Relaxed structures from a DFT study of the Si vacancy at the C core of the basal 90° Shockley partial in SiC (P63mc)

They can include metastable forms and reference structures, such as a clean host or a free molecule. Learned potentials proposed many of the starting structures, and made any amorphous part.

The defect in the dipole's cell (C448Si447, charge +1, net moment 1 μB), relaxed in r2SCAN:
895
Lattice="19.5304 -20.1947 -1.4829 17.7455 20.1947 1.5496 0 0 12.3107" pbc="T T T"
C 19.102 -17.971 -0.018
Si 20.902 -17.349 -0.015
C 20.984 -15.456 0.002
C 15.688 -15.42 -0.004
Si 17.465 -14.798 0.003
Si 22.778 -14.837 0.007
C 17.497 -12.906 0.019
C 22.815 -12.931 0.026
Si 15.735 -12.269 0.019
Si 21.043 -12.292 0.025
Si 26.389 -12.337 0.04
C 10.426 -10.401 0.029
C 15.732 -10.39 0.032
C 21.051 -10.395 0.039
C 26.398 -10.413 0.048
Si 13.959 -9.766 0.033
Si 19.272 -9.761 0.039
Si 24.619 -9.761 0.047
C 8.644 -7.931 0.028
C 13.935 -7.887 0.045
C 29.971 -7.834 0.049
Si 10.408 -7.317 0.046
C 31.808 -5.317 0.032
Si 28.179 -4.596 0.039
C 33.728 -2.809 0.008
C 28.172 -2.619 0.009
Si 5.359 -2.215 -0.024
Si 31.961 -2.154 -0.011
C 9.785 -0.494 -0.013
C 19.249 -7.863 0.052
C 24.614 -7.841 0.059
Si 15.692 -7.251 0.051
Si 21.021 -7.235 0.058
Si 26.397 -7.192 0.062
C 10.391 -5.456 0.065
C 15.637 -5.367 0.066
C 20.967 -5.341 0.074
C 26.383 -5.265 0.075
Si 6.927 -4.836 0.051
Si 12.124 -4.793 0.064
Si 17.385 -4.724 0.071
Si 22.736 -4.699 0.084
C 6.992 -2.98 0.094
C 12.059 -2.909 0.082
C 17.266 -2.831 0.086
C 22.623 -2.801 0.11
Si 10.299 -2.349 0.077
Si 15.464 -2.215 0.085
Si 20.791 -2.189 0.1
Si 26.248 -2.1 0.122
C 15.224 -0.331 0.099
C 20.581 -0.303 0.116
Si 13.377 0.276 0.106
Si 18.767 0.325 0.099
Si 24.059 0.386 0.172
C 25.929 -0.218 0.282
C 29.623 -0.2 1.335
C 2.924 -0.32 1.435
Si 4.742 0.303 1.426
Si 18.249 -17.333 1.525
C 23.653 -15.48 1.546
C 18.329 -15.442 1.54
Si 14.834 -14.768 1.538
Si 20.113 -14.815 1.545
C 4.421 -2.868 1.5
C 30.997 -2.761 1.542
Si 2.702 -2.213 1.488
Si 34.667 -2.186 1.542
Si 29.209 -2.07 1.513
C 34.875 -0.29 1.503
Si 36.686 0.333 1.519
Si 31.427 0.394 1.453
C 4.908 2.179 1.472
C 31.585 2.28 1.513
Si 6.747 2.706 1.472
Si 33.365 2.889 1.527
Si 28.164 3.036 1.547
C 6.818 4.629 1.494
C 28.179 4.878 1.548
Si 8.619 5.251 1.54
Si 29.948 5.464 1.55
C 8.634 7.193 1.54
C 12.204 9.769 1.544
Si 10.427 10.426 1.538
C 15.799 12.311 1.536
Si 17.584 12.934 1.539
Si 12.239 12.969 1.529
C 17.643 14.827 1.524
Si 14.097 15.484 1.514
Si 19.435 15.456 1.528
C 19.554 17.353 1.501
Si 17.811 17.997 1.493
C 25.489 -12.966 1.573
C 14.855 -12.887 1.555
C 20.151 -12.916 1.561
Si 13.09 -12.259 1.556
Si 18.383 -12.282 1.561
Si 23.714 -12.309 1.569
C 13.083 -10.393 1.568
C 18.387 -10.393 1.574
C 23.725 -10.4 1.582
Si 11.308 -9.787 1.569
Si 16.612 -9.76 1.574
Si 21.942 -9.761 1.581
Si 27.289 -9.763 1.59
C 11.294 -7.923 1.577
C 16.585 -7.87 1.587
C 21.927 -7.855 1.595
C 27.294 -7.83 1.598
Si 7.768 -7.336 1.568
Si 13.047 -7.281 1.585
Si 18.349 -7.241 1.592
Si 23.706 -7.218 1.601
Si 29.078 -7.184 1.588
C 7.776 -5.483 1.577
C 13.007 -5.407 1.601
C 18.291 -5.353 1.607
C 23.666 -5.314 1.617
C 29.092 -5.245 1.579
Si 9.512 -4.837 1.601
Si 14.741 -4.743 1.606
Si 20.05 -4.715 1.615
Si 25.445 -4.654 1.623
Si 30.924 -4.668 1.57
C 9.501 -2.953 1.634
C 14.629 -2.85 1.621
C 19.93 -2.82 1.633
Si 12.834 -2.254 1.628
Si 18.117 -2.2 1.626
C 12.451 -0.385 1.644
C 17.909 -0.314 1.633
Si 16.084 0.309 1.63
C 10.481 2.072 1.581
C 15.936 2.202 1.609
C 21.256 2.231 1.626
C 26.434 2.394 1.641
Si 12.285 2.753 1.593
Si 17.699 2.838 1.611
Si 22.989 2.884 1.636
C 12.227 4.656 1.572
C 17.615 4.726 1.593
C 22.925 4.765 1.604
Si 14.014 5.324 1.579
Si 19.379 5.368 1.596
Si 24.664 5.44 1.596
C 13.988 7.233 1.566
C 19.34 7.26 1.581
C 24.645 7.308 1.581
C 29.952 7.33 1.564
Si 12.199 7.851 1.556
Si 17.558 7.881 1.573
Si 22.869 7.904 1.583
Si 28.179 7.937 1.568
C 17.551 9.773 1.559
C 22.857 9.775 1.573
Si 15.776 10.407 1.55
Si 21.088 10.403 1.566
Si 26.395 10.399 1.578
C 21.099 12.289 1.553
Si 22.87 12.896 1.561
C 22.906 14.769 1.553
C 25.359 -2.746 1.655
Si 7.777 -2.253 1.651
Si 23.493 -2.164 1.651
C 23.248 -0.28 1.695
Si 10.502 0.179 1.668
Si 21.426 0.342 1.654
Si 26.641 0.556 1.897
Si 7.32 -0.024 2.776
Si 28.841 0.558 2.84
C 5.483 -0.394 2.974
C 32.241 -0.264 2.997
Si 2.068 0.318 2.994
Si 34.044 0.351 3.042
C 7.66 1.992 2.951
C 2.231 2.208 3.01
Si 4.04 2.821 3.012
Si 5.93 5.306 3.034
C 16.892 17.365 3.037
C 19.103 -17.972 3.066
Si 20.903 -17.351 3.072
C 20.985 -15.456 3.084
C 15.689 -15.421 3.073
Si 17.465 -14.799 3.081
Si 22.779 -14.836 3.09
C 17.498 -12.906 3.096
C 22.815 -12.931 3.106
Si 15.736 -12.269 3.096
Si 21.043 -12.291 3.104
Si 26.389 -12.334 3.119
C 10.427 -10.403 3.105
C 15.733 -10.39 3.11
C 21.051 -10.395 3.117
C 26.397 -10.412 3.126
Si 13.96 -9.767 3.11
Si 19.271 -9.76 3.116
Si 24.619 -9.76 3.125
C 8.645 -7.942 3.107
C 13.935 -7.89 3.121
C 19.248 -7.863 3.129
C 24.614 -7.839 3.137
C 29.971 -7.833 3.127
Si 10.41 -7.328 3.113
Si 15.692 -7.252 3.127
Si 21.021 -7.234 3.136
Si 26.397 -7.189 3.139
C 10.395 -5.471 3.125
C 15.638 -5.368 3.141
C 31.811 -5.32 3.111
Si 6.916 -4.866 3.105
Si 12.127 -4.801 3.145
Si 17.386 -4.724 3.147
Si 28.178 -4.587 3.115
C 6.954 -3.024 3.123
C 33.735 -2.812 3.088
C 28.171 -2.604 3.084
Si 5.276 -2.283 3.058
Si 31.969 -2.154 3.07
C 13.23 2.164 3.137
C 34.206 2.241 3.064
C 29.013 2.402 3.055
Si 9.517 2.645 3.093
Si 15.01 2.812 3.139
Si 30.772 2.954 3.061
C 9.516 4.592 3.091
C 14.932 4.705 3.122
C 20.278 4.74 3.139
C 25.547 4.839 3.136
C 30.812 4.824 3.081
Si 11.311 5.277 3.105
Si 16.707 5.352 3.126
Si 22.031 5.388 3.14
Si 27.3 5.479 3.098
C 11.306 7.205 3.095
C 16.67 7.251 3.113
C 21.998 7.272 3.123
C 27.295 7.337 3.105
Si 9.527 7.847 3.08
Si 14.883 7.87 3.103
Si 20.219 7.887 3.118
Si 25.52 7.925 3.118
C 9.535 9.775 3.076
C 14.881 9.77 3.089
C 20.207 9.77 3.104
C 25.511 9.784 3.116
Si 13.103 10.41 3.081
Si 18.437 10.406 3.096
Si 23.737 10.396 3.111
C 13.124 12.325 3.07
C 18.455 12.301 3.082
C 23.739 12.269 3.103
Si 14.918 12.943 3.071
Si 20.231 12.921 3.087
C 14.972 14.841 3.056
C 20.282 14.81 3.073
Si 22.063 15.425 3.077
Si 16.777 15.466 3.059
C 20.967 -5.34 3.151
C 26.383 -5.262 3.153
Si 22.736 -4.698 3.161
C 12.062 -2.918 3.17
C 17.267 -2.831 3.161
C 22.623 -2.8 3.184
Si 10.296 -2.374 3.208
Si 15.465 -2.215 3.159
Si 20.791 -2.188 3.173
Si 26.228 -2.082 3.203
C 15.212 -0.332 3.162
C 20.584 -0.303 3.186
Si 13.355 0.272 3.177
Si 18.768 0.325 3.168
C 18.608 2.216 3.152
C 23.869 2.263 3.18
Si 20.357 2.854 3.159
Si 25.567 2.98 3.176
Si 24.052 0.373 3.26
C 9.802 -0.553 3.433
C 25.846 -0.222 3.368
C 8.264 -0.588 4.209
C 29.626 -0.195 4.397
C 2.895 -0.322 4.545
Si 4.706 0.285 4.519
Si 31.417 0.389 4.521
C 4.924 2.171 4.54
Si 6.774 2.721 4.514
C 18.001 19.89 4.544
Si 18.247 -17.332 4.605
C 23.662 -15.485 4.627
C 18.328 -15.441 4.618
Si 14.833 -14.769 4.614
Si 20.112 -14.814 4.624
C 14.855 -12.888 4.632
C 20.15 -12.915 4.639
Si 13.09 -12.259 4.633
Si 18.383 -12.281 4.638
Si 23.716 -12.31 4.648
C 13.084 -10.394 4.646
Si 11.309 -9.789 4.645
Si 7.764 -7.347 4.645
C 7.776 -5.498 4.645
Si 30.923 -4.666 4.647
C 4.402 -2.89 4.599
C 30.998 -2.761 4.618
Si 7.873 -2.415 4.596
Si 2.69 -2.216 4.58
Si 34.67 -2.187 4.624
Si 29.21 -2.056 4.586
C 34.882 -0.291 4.589
Si 36.69 0.332 4.608
C 31.588 2.278 4.589
Si 33.364 2.886 4.604
Si 28.166 3.032 4.612
C 6.822 4.642 4.564
C 12.237 4.668 4.649
C 28.179 4.877 4.624
Si 8.626 5.266 4.616
Si 29.949 5.462 4.625
C 8.636 7.202 4.618
C 13.992 7.238 4.644
C 29.953 7.329 4.641
Si 12.203 7.857 4.632
Si 17.558 7.881 4.65
Si 28.18 7.935 4.645
C 12.206 9.772 4.621
C 17.55 9.772 4.636
Si 10.428 10.427 4.615
Si 15.775 10.407 4.627
Si 21.085 10.399 4.643
C 15.797 12.31 4.613
C 21.093 12.283 4.63
Si 17.581 12.932 4.617
Si 22.863 12.887 4.637
Si 12.24 12.968 4.607
C 17.639 14.825 4.603
C 22.89 14.758 4.628
Si 14.099 15.482 4.593
Si 19.429 15.452 4.608
C 19.545 17.35 4.585
Si 17.804 17.995 4.575
C 25.493 -12.97 4.654
C 18.386 -10.393 4.652
C 23.726 -10.4 4.66
Si 16.611 -9.76 4.652
Si 21.943 -9.762 4.659
Si 27.289 -9.761 4.668
C 11.294 -7.926 4.653
C 16.584 -7.87 4.665
C 21.927 -7.855 4.672
C 27.294 -7.828 4.675
Si 13.048 -7.287 4.662
Si 18.349 -7.241 4.67
Si 23.705 -7.218 4.678
Si 29.078 -7.181 4.665
C 13.013 -5.415 4.677
C 18.291 -5.353 4.684
C 23.664 -5.315 4.695
C 29.091 -5.241 4.655
Si 9.537 -4.91 4.681
Si 14.747 -4.747 4.684
Si 20.05 -4.715 4.692
Si 25.443 -4.653 4.701
C 9.555 -3.084 4.723
C 14.647 -2.855 4.7
C 19.932 -2.82 4.709
C 25.351 -2.75 4.735
Si 12.861 -2.257 4.711
Si 18.12 -2.2 4.7
Si 23.485 -2.16 4.73
C 17.915 -0.315 4.702
Si 16.094 0.31 4.694
Si 21.417 0.34 4.734
C 10.507 2.083 4.666
C 15.938 2.202 4.679
C 21.25 2.231 4.704
C 26.431 2.393 4.712
Si 12.3 2.767 4.67
Si 17.701 2.838 4.685
Si 22.984 2.882 4.711
C 17.616 4.727 4.669
C 22.922 4.765 4.683
Si 14.02 5.33 4.656
Si 19.379 5.368 4.673
Si 24.662 5.442 4.673
C 19.341 7.26 4.658
C 24.644 7.31 4.66
Si 22.868 7.902 4.66
C 22.855 9.772 4.65
Si 26.396 10.392 4.656
C 12.554 -0.376 4.758
C 23.219 -0.28 4.778
Si 10.68 0.188 4.859
Si 26.624 0.548 4.952
Si 7.489 0.206 5.807
Si 28.831 0.552 5.892
C 5.627 -0.366 5.997
C 7.697 2.093 6.043
C 19.102 -17.969 6.144
Si 20.905 -17.348 6.148
C 7 -2.983 6.147
Si 5.328 -2.256 6.106
Si 31.968 -2.153 6.146
C 32.237 -0.263 6.074
Si 2.08 0.318 6.096
Si 34.039 0.351 6.121
C 2.245 2.209 6.095
C 34.205 2.241 6.143
C 29.009 2.398 6.127
Si 4.067 2.813 6.091
Si 30.768 2.951 6.132
Si 5.94 5.299 6.118
C 13.125 12.327 6.148
Si 14.919 12.943 6.15
C 14.974 14.841 6.136
Si 16.778 15.465 6.14
C 16.894 17.364 6.122
C 20.985 -15.454 6.161
C 15.687 -15.421 6.151
Si 17.463 -14.798 6.157
Si 22.781 -14.835 6.165
C 17.497 -12.905 6.174
C 22.816 -12.93 6.183
Si 15.735 -12.269 6.173
Si 21.043 -12.291 6.181
Si 26.391 -12.334 6.199
C 10.427 -10.402 6.185
C 15.733 -10.39 6.188
C 21.052 -10.395 6.194
C 26.397 -10.411 6.204
Si 13.96 -9.768 6.188
Si 19.271 -9.761 6.194
Si 24.619 -9.76 6.202
C 8.643 -7.939 6.19
C 13.935 -7.89 6.202
C 19.248 -7.863 6.207
C 24.614 -7.839 6.215
C 29.971 -7.831 6.205
Si 10.416 -7.345 6.199
Si 15.692 -7.253 6.206
Si 21.02 -7.235 6.213
Si 26.397 -7.189 6.217
C 10.41 -5.5 6.216
C 15.64 -5.37 6.221
C 20.966 -5.341 6.229
C 26.382 -5.263 6.23
C 31.81 -5.32 6.189
Si 6.929 -4.851 6.17
Si 12.139 -4.813 6.222
Si 17.389 -4.726 6.226
Si 22.735 -4.698 6.238
Si 28.177 -4.585 6.191
C 12.093 -2.935 6.245
C 17.277 -2.833 6.24
C 33.734 -2.812 6.167
C 28.167 -2.605 6.158
Si 15.481 -2.217 6.239
C 15.267 -0.331 6.244
Si 18.765 0.324 6.246
C 13.258 2.176 6.212
C 18.606 2.216 6.23
Si 9.559 2.694 6.17
Si 15.027 2.822 6.215
Si 20.355 2.854 6.237
Si 25.565 2.98 6.243
C 9.534 4.623 6.168
C 14.942 4.713 6.199
C 20.277 4.74 6.217
C 25.546 4.84 6.212
C 30.811 4.822 6.158
Si 11.325 5.296 6.182
Si 16.713 5.356 6.204
Si 22.03 5.388 6.217
Si 27.299 5.479 6.172
C 11.313 7.218 6.173
C 16.674 7.254 6.191
C 21.997 7.273 6.202
C 27.295 7.337 6.183
Si 9.531 7.855 6.158
Si 14.887 7.874 6.181
Si 20.219 7.887 6.196
Si 25.519 7.924 6.196
C 9.536 9.78 6.154
C 14.882 9.773 6.168
C 20.206 9.77 6.184
C 25.511 9.783 6.196
Si 13.104 10.413 6.159
Si 18.436 10.405 6.174
Si 23.735 10.393 6.189
C 18.453 12.3 6.16
C 23.735 12.263 6.18
Si 20.228 12.918 6.165
C 20.278 14.805 6.154
Si 22.056 15.414 6.164
C 22.62 -2.801 6.264
Si 10.335 -2.407 6.269
Si 20.789 -2.188 6.252
Si 26.224 -2.082 6.277
C 20.575 -0.303 6.266
Si 13.449 0.284 6.256
Si 24.04 0.372 6.33
C 23.866 2.263 6.256
C 25.834 -0.222 6.438
C 9.933 -0.576 6.488
C 8.399 -0.558 7.156
C 29.618 -0.198 7.467
Si 7.907 -2.359 7.633
C 2.98 -0.319 7.622
Si 4.853 0.28 7.599
Si 31.407 0.39 7.59
C 4.971 2.17 7.622
Si 6.818 2.72 7.617
C 18.006 19.892 7.641
Si 18.244 -17.33 7.68
C 23.664 -15.483 7.699
C 18.325 -15.439 7.695
Si 14.832 -14.769 7.691
Si 20.111 -14.813 7.7
C 25.495 -12.974 7.734
C 14.854 -12.888 7.71
C 20.15 -12.915 7.716
Si 13.09 -12.26 7.71
Si 18.382 -12.281 7.716
Si 23.717 -12.312 7.726
C 13.085 -10.396 7.725
C 18.386 -10.393 7.73
C 23.727 -10.402 7.738
Si 11.31 -9.791 7.727
Si 16.611 -9.76 7.73
Si 21.943 -9.762 7.737
Si 27.29 -9.761 7.746
C 11.297 -7.93 7.74
C 16.584 -7.871 7.743
Si 7.762 -7.326 7.725
Si 13.049 -7.285 7.745
Si 18.349 -7.242 7.748
Si 29.077 -7.182 7.743
C 7.775 -5.464 7.727
C 29.09 -5.243 7.732
Si 30.921 -4.666 7.724
C 4.46 -2.866 7.67
C 30.993 -2.762 7.695
Si 2.732 -2.211 7.657
Si 34.666 -2.186 7.703
Si 29.206 -2.06 7.659
C 34.87 -0.29 7.673
Si 36.686 0.335 7.691
C 10.55 2.105 7.728
C 31.584 2.277 7.664
Si 12.329 2.786 7.741
Si 33.36 2.887 7.679
Si 28.165 3.033 7.679
C 6.842 4.64 7.66
C 12.252 4.684 7.726
C 17.619 4.729 7.749
C 28.178 4.877 7.701
Si 8.639 5.281 7.695
Si 14.031 5.339 7.733
Si 24.662 5.441 7.75
Si 29.948 5.462 7.699
C 8.64 7.211 7.696
C 13.997 7.244 7.721
C 19.342 7.262 7.738
C 24.644 7.309 7.739
C 29.953 7.329 7.719
Si 12.208 7.865 7.71
Si 17.56 7.883 7.729
Si 22.869 7.903 7.74
Si 28.18 7.936 7.723
C 12.207 9.777 7.7
C 17.551 9.774 7.716
C 22.856 9.774 7.731
Si 10.428 10.43 7.693
Si 15.776 10.408 7.706
Si 21.087 10.402 7.721
Si 26.394 10.394 7.737
C 15.798 12.311 7.693
C 21.097 12.287 7.708
Si 17.583 12.933 7.696
Si 22.868 12.892 7.715
Si 12.24 12.969 7.685
C 17.642 14.826 7.684
C 22.904 14.765 7.706
Si 14.098 15.483 7.672
Si 19.433 15.453 7.691
C 19.55 17.35 7.678
Si 17.809 17.996 7.663
C 21.927 -7.856 7.75
C 27.294 -7.829 7.753
Si 23.705 -7.218 7.756
C 13.014 -5.412 7.763
C 18.293 -5.354 7.763
C 23.663 -5.315 7.773
Si 9.542 -4.901 7.754
Si 14.75 -4.747 7.764
Si 20.052 -4.715 7.771
Si 25.442 -4.655 7.777
C 9.561 -3.078 7.778
C 14.655 -2.857 7.78
C 19.935 -2.821 7.79
C 25.349 -2.751 7.812
Si 12.875 -2.255 7.786
Si 18.125 -2.201 7.782
Si 23.483 -2.162 7.808
C 12.642 -0.369 7.811
C 17.927 -0.315 7.788
Si 16.115 0.312 7.782
Si 21.411 0.34 7.813
C 15.944 2.205 7.762
C 21.249 2.231 7.782
C 26.429 2.396 7.783
Si 17.704 2.841 7.766
Si 22.983 2.884 7.785
C 22.922 4.766 7.761
Si 19.381 5.369 7.752
C 23.216 -0.28 7.855
Si 10.82 0.205 7.87
Si 26.613 0.552 8.002
Si 8.011 0.17 8.897
Si 28.815 0.559 8.942
C 5.769 -0.369 9.117
C 19.102 -17.969 9.215
Si 20.905 -17.346 9.216
C 20.984 -15.454 9.235
C 15.684 -15.42 9.229
Si 17.462 -14.798 9.235
Si 22.78 -14.837 9.239
C 33.725 -2.808 9.244
C 28.163 -2.611 9.234
Si 5.374 -2.221 9.2
Si 31.957 -2.156 9.224
C 32.203 -0.262 9.158
Si 2.109 0.319 9.156
Si 34.026 0.355 9.202
C 7.801 2.06 9.154
C 2.251 2.211 9.162
C 34.197 2.242 9.22
C 29.007 2.397 9.198
Si 9.608 2.728 9.244
Si 4.07 2.817 9.154
Si 30.766 2.954 9.203
C 9.552 4.642 9.241
C 30.81 4.823 9.234
Si 5.945 5.293 9.199
Si 27.302 5.478 9.249
C 11.317 7.224 9.249
Si 9.533 7.855 9.238
C 9.536 9.78 9.233
C 14.882 9.774 9.247
Si 13.104 10.414 9.239
C 13.125 12.327 9.228
C 18.459 12.304 9.239
Si 14.919 12.944 9.229
Si 20.237 12.926 9.243
C 14.973 14.842 9.215
C 20.295 14.814 9.232
Si 22.08 15.435 9.24
Si 16.778 15.466 9.219
C 16.891 17.365 9.203
C 17.496 -12.905 9.252
C 22.815 -12.932 9.259
Si 15.735 -12.269 9.251
Si 21.043 -12.291 9.258
Si 26.392 -12.335 9.275
C 10.426 -10.4 9.264
C 15.733 -10.391 9.266
C 21.052 -10.395 9.272
C 26.398 -10.412 9.281
Si 13.96 -9.768 9.267
Si 19.272 -9.761 9.272
Si 24.619 -9.761 9.28
C 8.643 -7.93 9.265
C 13.936 -7.89 9.281
C 19.248 -7.863 9.285
C 24.614 -7.84 9.292
C 29.971 -7.832 9.283
Si 10.414 -7.333 9.28
Si 15.693 -7.253 9.285
Si 21.021 -7.235 9.291
Si 26.396 -7.191 9.294
C 10.401 -5.483 9.298
C 15.641 -5.37 9.3
C 20.967 -5.341 9.308
C 26.38 -5.265 9.307
C 31.808 -5.318 9.268
Si 6.965 -4.783 9.271
Si 12.124 -4.792 9.297
Si 17.39 -4.726 9.305
Si 22.736 -4.698 9.317
Si 28.175 -4.591 9.267
C 7.086 -2.859 9.282
C 12.052 -2.903 9.313
C 17.278 -2.833 9.32
C 22.622 -2.8 9.345
Si 10.276 -2.335 9.314
Si 15.483 -2.215 9.319
Si 20.79 -2.189 9.333
C 15.276 -0.33 9.328
Si 13.463 0.286 9.337
Si 18.767 0.325 9.333
C 13.258 2.179 9.297
C 18.607 2.217 9.312
C 23.869 2.264 9.333
Si 15.028 2.825 9.298
Si 20.357 2.855 9.316
Si 25.567 2.982 9.312
C 14.942 4.716 9.279
C 20.278 4.74 9.296
C 25.548 4.838 9.292
Si 11.336 5.308 9.258
Si 16.714 5.358 9.284
Si 22.03 5.389 9.296
C 16.674 7.255 9.269
C 21.998 7.273 9.281
C 27.296 7.336 9.261
Si 14.887 7.876 9.26
Si 20.22 7.89 9.276
Si 25.519 7.925 9.275
C 20.209 9.774 9.263
C 25.51 9.784 9.275
Si 18.438 10.408 9.253
Si 23.737 10.399 9.269
C 23.738 12.273 9.26
Si 26.225 -2.094 9.351
C 9.909 -0.462 9.363
C 20.579 -0.303 9.351
Si 24.031 0.377 9.401
C 25.841 -0.224 9.503
C 29.526 -0.193 10.559
Si 4.852 0.302 10.638
C 4.466 -2.848 10.748
Si 2.734 -2.207 10.727
Si 29.186 -2.077 10.744
C 2.986 -0.316 10.689
C 34.874 -0.29 10.739
Si 31.399 0.407 10.682
C 4.955 2.179 10.678
C 31.574 2.284 10.745
Si 6.804 2.675 10.69
C 6.843 4.611 10.737
Si 14.096 15.484 10.749
C 19.565 17.354 10.746
Si 17.819 17.997 10.734
C 18.024 19.893 10.707
Si 18.246 -17.331 10.755
C 23.659 -15.485 10.774
C 18.326 -15.44 10.771
Si 14.833 -14.769 10.771
Si 20.112 -14.814 10.777
C 25.492 -12.973 10.806
C 14.853 -12.888 10.788
C 20.15 -12.916 10.794
Si 13.089 -12.259 10.789
Si 18.383 -12.281 10.793
Si 23.716 -12.311 10.802
C 13.083 -10.393 10.802
C 18.387 -10.393 10.807
C 23.726 -10.402 10.815
Si 11.308 -9.785 10.806
Si 16.612 -9.76 10.807
Si 21.943 -9.762 10.814
Si 27.29 -9.763 10.823
C 11.293 -7.921 10.819
C 16.585 -7.871 10.821
C 21.927 -7.856 10.828
C 27.294 -7.83 10.83
Si 7.764 -7.319 10.8
Si 13.047 -7.279 10.82
Si 18.35 -7.242 10.826
Si 23.706 -7.219 10.834
Si 29.077 -7.184 10.82
C 7.775 -5.456 10.813
C 13.007 -5.404 10.834
C 18.292 -5.353 10.842
C 29.089 -5.244 10.81
Si 9.531 -4.864 10.83
Si 14.744 -4.744 10.839
Si 20.051 -4.715 10.85
Si 30.918 -4.665 10.802
C 30.983 -2.753 10.773
Si 34.667 -2.185 10.776
Si 36.688 0.335 10.754
C 10.531 2.109 10.808
C 15.94 2.204 10.845
Si 12.317 2.782 10.828
Si 17.702 2.84 10.847
Si 33.36 2.89 10.759
Si 28.173 3.027 10.755
C 12.245 4.678 10.805
C 17.617 4.728 10.828
C 22.924 4.766 10.839
C 28.179 4.87 10.78
Si 8.633 5.263 10.773
Si 14.026 5.336 10.814
Si 19.38 5.369 10.831
Si 24.664 5.44 10.829
Si 29.948 5.461 10.778
C 8.638 7.2 10.775
C 13.994 7.241 10.8
C 19.341 7.261 10.815
C 24.645 7.308 10.817
C 29.951 7.328 10.797
Si 12.204 7.859 10.791
Si 17.559 7.883 10.808
Si 22.869 7.904 10.817
Si 28.179 7.937 10.802
C 12.206 9.773 10.78
C 17.551 9.774 10.793
C 22.858 9.776 10.808
Si 10.428 10.428 10.772
Si 15.776 10.409 10.785
Si 21.092 10.409 10.799
Si 26.394 10.399 10.813
C 15.8 12.312 10.77
C 21.108 12.299 10.786
Si 17.586 12.935 10.773
Si 22.881 12.915 10.795
Si 12.239 12.969 10.764
C 17.647 14.828 10.76
C 22.931 14.804 10.788
Si 19.441 15.458 10.765
C 23.665 -5.315 10.851
Si 25.445 -4.657 10.857
C 9.544 -3.024 10.857
C 14.641 -2.853 10.852
C 19.933 -2.821 10.869
C 25.358 -2.748 10.893
Si 12.854 -2.25 10.851
Si 18.121 -2.2 10.863
Si 23.489 -2.163 10.889
C 12.584 -0.369 10.861
C 17.919 -0.314 10.873
C 23.235 -0.278 10.938
Si 10.74 0.216 10.85
Si 16.101 0.312 10.871
Si 21.419 0.341 10.895
C 21.254 2.231 10.861
C 26.438 2.387 10.861
Si 22.987 2.886 10.865
Si 7.888 -2.288 10.96
Si 26.557 0.558 11.043
C 8.297 -0.552 11.789
C 7.282 0.341 12.098
Si 28.9 0.57 12.115
C 5.76 -0.254 12.189
C 32.219 -0.26 12.224
Si 2.083 0.322 12.214
C 2.242 2.211 12.233
Si 4.059 2.816 12.229
Si 34.035 0.353 12.27
C 7.601 1.897 12.269
C 34.2 2.242 12.295
C 28.998 2.398 12.29
Si 9.524 2.618 12.325
Si 30.773 2.957 12.295
C 9.506 4.576 12.32
C 30.807 4.823 12.315
Si 5.939 5.295 12.268
Si 11.31 5.272 12.337
Si 27.303 5.478 12.329
C 11.304 7.202 12.327
C 16.671 7.252 12.347
C 27.295 7.336 12.338
Si 9.527 7.847 12.316
Si 14.884 7.872 12.339
C 9.535 9.775 12.31
C 14.882 9.772 12.325
C 20.209 9.774 12.338
Si 13.104 10.412 12.317
Si 18.439 10.408 12.33
Si 23.738 10.401 12.344
C 13.125 12.326 12.305
C 18.461 12.305 12.315
C 23.741 12.276 12.336
Si 14.919 12.944 12.305
Si 20.239 12.928 12.321
C 14.973 14.843 12.29
C 20.298 14.819 12.308
Si 22.083 15.444 12.321
Si 16.778 15.467 12.292
C 16.892 17.366 12.271
C 13.238 2.169 12.378
C 18.608 2.217 12.389
C 23.876 2.266 12.41
Si 15.015 2.815 12.378
Si 20.358 2.855 12.394
Si 25.575 2.979 12.412
C 14.935 4.708 12.358
C 20.278 4.74 12.373
C 25.551 4.835 12.367
Si 16.709 5.354 12.362
Si 22.03 5.389 12.374
C 21.998 7.273 12.357
Si 20.22 7.89 12.352
Si 25.52 7.926 12.352
C 25.511 9.786 12.351
C 18.01 19.893 13.772
